Relaxed structures from a DFT study of Cl at the asymmetric 70° grain boundary (10 -6 -4 1)/(8 -6 -2 -9) in hcp Ru

They can include metastable forms and reference structures, such as a clean host or a free molecule. Learned potentials proposed many of the starting structures, and made any amorphous part.

A form of the boundary (Cl16Ru240), relaxed in r2SCAN:
256
Lattice="9.7382 0 0.0011 4.1066 10.3436 -0.0032 2.9139 -2.5183 36.0989" pbc="T T T"
Ru 10.287 10.176 0.029
Ru 6.542 8.146 0.293
Ru 3.925 8.475 0.252
Ru 2.8 6.109 0.548
Ru 9.919 6.442 0.52
Ru 8.796 4.07 0.821
Ru 6.172 4.409 0.771
Ru 2.428 2.381 1.033
Ru 5.056 2.037 1.078
Ru 8.432 0.348 1.319
Ru 1.317 0.002 1.357
Ru 11.415 8.317 1.627
Ru 8.79 8.656 1.584
Ru 5.044 6.628 1.845
Ru 7.663 6.284 1.892
Ru 11.044 4.602 2.129
Ru 3.934 4.245 2.175
Ru 7.295 2.566 2.402
Ru 9.922 2.226 2.453
Ru 6.182 0.181 2.695
Ru 3.566 0.525 2.661
Ru 3.927 8.84 2.939
Ru 6.546 8.497 2.966
Ru 9.911 6.809 3.221
Ru 12.543 6.471 3.263
Ru 8.792 4.433 3.51
Ru 6.174 4.773 3.475
Ru 2.442 2.729 3.718
Ru 5.057 2.399 3.781
Ru 1.307 0.359 4.024
Ru 8.428 0.685 4.017
Ru 11.437 8.658 4.313
Ru 8.803 9.002 4.304
Ru 7.657 6.638 4.601
Ru 5.058 6.954 4.563
Ru 3.883 4.601 4.803
Ru 11.052 4.938 4.786
Ru 7.33 2.876 5.032
Ru 9.934 2.575 5.06
Ru 6.204 0.541 5.39
Ru 3.572 0.877 5.355
Ru 6.554 8.876 5.638
Ru 13.663 9.189 5.637
Ru 12.486 6.826 5.877
Ru 9.885 7.172 5.863
Ru 8.839 4.842 6.105
Ru 6.152 5.155 6.063
Ru 2.434 3.041 6.342
Ru 5.076 2.652 6.392
Ru 1.347 0.693 6.655
Ru 8.452 1.111 6.774
Ru 11.412 9.079 6.93
Ru 8.747 9.361 7.034
Ru 5.083 7.347 7.136
Ru 7.644 7.037 7.254
Cl 9.039 3.23 7.733
Ru 6.058 0.872 7.928
Cl 5.588 4.137 8.063
Ru 3.396 1.29 8.188
Cl 12.916 6.521 8.254
Ru 6.37 9.226 8.253
Cl 2.579 3.563 8.629
Ru 13.378 8.948 8.743
Ru 10.409 0.93 9.05
Ru 10.695 8.747 9.328
Cl 7.146 6.198 9.479
Ru 7.855 0.649 9.624
Cl 10.201 5.608 9.582
Ru 8.213 8.367 9.835
Cl 7.466 3.158 10.082
Ru 5.113 0.357 10.151
Ru 5.563 7.952 10.376
Ru 2.241 2.407 10.638
Ru 2.583 -0.118 10.653
Cl 4.496 4.891 10.741
Ru 12.671 7.601 10.923
Ru 9.701 -0.498 11.186
Ru 9.4 2.105 11.232
Ru 10.084 7.154 11.406
Ru 10.49 4.504 11.62
Ru 6.681 1.72 11.786
Ru 11.18 9.489 11.751
Ru 7.456 6.797 11.99
Ru 7.867 4.14 12.187
Ru 4.031 1.39 12.286
Ru 8.576 9.112 12.308
Ru 4.785 6.434 12.508
Ru 5.2 3.76 12.671
Ru 11.18 1.033 12.775
Ru 5.944 8.755 12.814
Ru 12.302 3.408 13.123
Ru 11.945 6.051 13.08
Ru 8.566 0.692 13.325
Ru 13.043 8.383 13.347
Ru 9.322 5.675 13.627
Ru 9.705 3.066 13.661
Ru 5.961 0.293 13.858
Ru 10.439 8.039 13.918
Ru 7.052 2.704 14.195
Ru 6.692 5.314 14.152
Ru 3.345 -0.052 14.409
Ru 7.807 7.656 14.423
Ru 4.465 2.321 14.726
Ru 4.058 4.933 14.677
Ru 10.451 -0.431 14.943
Ru 5.191 7.308 14.986
Ru 11.576 1.953 15.241
Ru 11.193 4.572 15.233
Ru 7.829 -0.796 15.483
Ru 12.319 6.938 15.518
Ru 8.953 1.559 15.801
Ru 8.565 4.203 15.762
Ru 9.303 9.178 16.018
Ru 9.688 6.565 16.057
Ru 6.328 1.208 16.337
Ru 5.95 3.828 16.301
Ru 7.065 6.203 16.598
Ru 6.689 8.812 16.552
Ru 3.325 3.457 16.824
Ru 3.703 0.832 16.87
Ru 4.444 5.833 17.133
Ru 13.807 8.445 17.076
Ru 10.445 3.085 17.348
Ru 10.82 0.48 17.397
Ru 11.188 8.077 17.628
Ru 11.563 5.463 17.675
Ru 8.198 0.104 17.935
Ru 7.82 2.721 17.895
Ru 8.942 5.092 18.202
Ru 8.565 7.709 18.162
Ru 5.2 2.35 18.423
Ru 5.575 -0.264 18.469
Ru 6.318 4.727 18.75
Ru 5.942 7.333 18.701
Ru 2.955 -0.633 19.021
Ru 12.319 1.98 18.965
Ru 13.059 6.98 19.228
Ru 13.437 4.356 19.274
Ru 10.074 -0.999 19.546
Ru 9.698 1.61 19.5
Ru 10.813 3.984 19.797
Ru 10.435 6.604 19.761
Ru 7.075 1.247 20.041
Ru 7.46 -1.366 20.08
Ru 8.198 3.61 20.335
Ru 7.81 6.253 20.297
Ru 4.444 0.875 20.58
Ru 8.934 8.609 20.615
Ru 5.57 3.241 20.864
Ru 5.187 5.86 20.857
Ru 11.572 0.504 21.112
Ru 6.312 8.244 21.155
Ru 12.705 2.88 21.421
Ru 12.297 5.492 21.372
Ru 8.956 0.157 21.675
Ru 13.418 7.864 21.688
Ru 10.07 2.498 21.945
Ru 9.711 5.109 21.902
Ru 6.323 -0.227 22.18
Ru 10.802 7.519 22.24
Ru 7.057 4.747 22.437
Ru 7.441 2.138 22.47
Ru 3.719 -0.571 22.751
Ru 8.197 7.121 22.773
Ru 4.817 1.761 23.018
Ru 4.461 4.405 22.974
Ru 10.819 -0.943 23.283
Ru 5.583 6.779 23.323
Ru 11.563 4.052 23.427
Ru 11.978 1.379 23.59
Ru 8.187 -1.3 23.789
Ru 12.732 6.423 23.812
Ru 8.895 3.673 23.91
Ru 9.306 1.015 24.107
Ru 5.582 -1.676 24.346
Ru 10.082 6.092 24.312
Ru 6.273 3.308 24.477
Ru 6.679 0.658 24.692
Ru 7.362 5.708 24.865
Ru 7.062 8.311 24.912
Ru 4.092 0.211 25.175
Cl 12.266 2.922 25.357
Ru 14.18 7.931 25.445
Ru 14.521 5.405 25.46
Ru 11.199 -0.14 25.721
Ru 11.65 7.455 25.947
Cl 9.296 4.654 26.016
Ru 8.549 -0.555 26.263
Cl 6.561 2.204 26.515
Ru 8.908 7.163 26.473
Cl 9.616 1.614 26.619
Ru 6.068 -0.935 26.77
Ru 6.354 6.883 27.047
Ru 3.384 -1.135 27.354
Cl 14.183 4.25 27.469
Ru 10.393 -1.413 27.845
Cl 3.846 1.291 27.844
Ru 13.367 6.522 27.909
Cl 11.175 3.675 28.035
Ru 10.705 6.94 28.17
Cl 7.724 4.582 28.365
Ru 9.119 0.776 28.844
Ru 11.68 0.465 28.962
Ru 8.016 -1.549 29.063
Ru 5.351 -1.267 29.167
Ru 8.31 6.702 29.324
Ru 15.416 7.12 29.443
Ru 11.687 5.161 29.706
Ru 14.328 4.772 29.756
Ru 10.611 2.657 30.035
Ru 7.924 2.971 29.993
Ru 6.878 0.641 30.235
Ru 4.277 0.986 30.22
Ru 3.1 -1.377 30.461
Ru 10.209 -1.063 30.46
Ru 13.191 6.935 30.743
Ru 10.559 7.271 30.708
Ru 6.828 5.238 31.038
Ru 9.433 4.936 31.065
Ru 5.71 2.874 31.312
Ru 12.88 3.211 31.294
Ru 11.704 0.859 31.535
Ru 9.106 1.175 31.497
Ru 7.96 -1.19 31.793
Ru 5.326 -0.845 31.784
Ru 8.334 7.128 32.08
Ru 15.456 7.454 32.073
Ru 11.706 5.414 32.317
Ru 14.32 5.083 32.38
Ru 10.588 3.04 32.622
Ru 7.97 3.379 32.588
Ru 4.22 1.341 32.835
Ru 6.852 1.003 32.877
Ru 10.216 -0.684 33.132
Ru 12.835 -1.028 33.159
Ru 13.196 7.288 33.436
Ru 10.581 7.632 33.403
Ru 6.841 5.587 33.645
Ru 9.468 5.247 33.696
Ru 12.829 3.567 33.922
Ru 5.719 3.21 33.969
Ru 9.1 1.529 34.206
Ru 11.718 1.185 34.252
Ru 7.972 -0.843 34.513
Ru 5.348 -0.504 34.47
Ru 15.446 7.81 34.741
Ru 8.331 7.464 34.778
Ru 11.706 5.776 35.02
Ru 14.335 5.432 35.064
Ru 10.591 3.404 35.327
Ru 7.967 3.742 35.276
Ru 13.963 1.703 35.55
Ru 6.843 1.371 35.578
Ru 12.838 -0.662 35.845
Ru 10.22 -0.333 35.805
Ru 6.475 -2.364 36.069
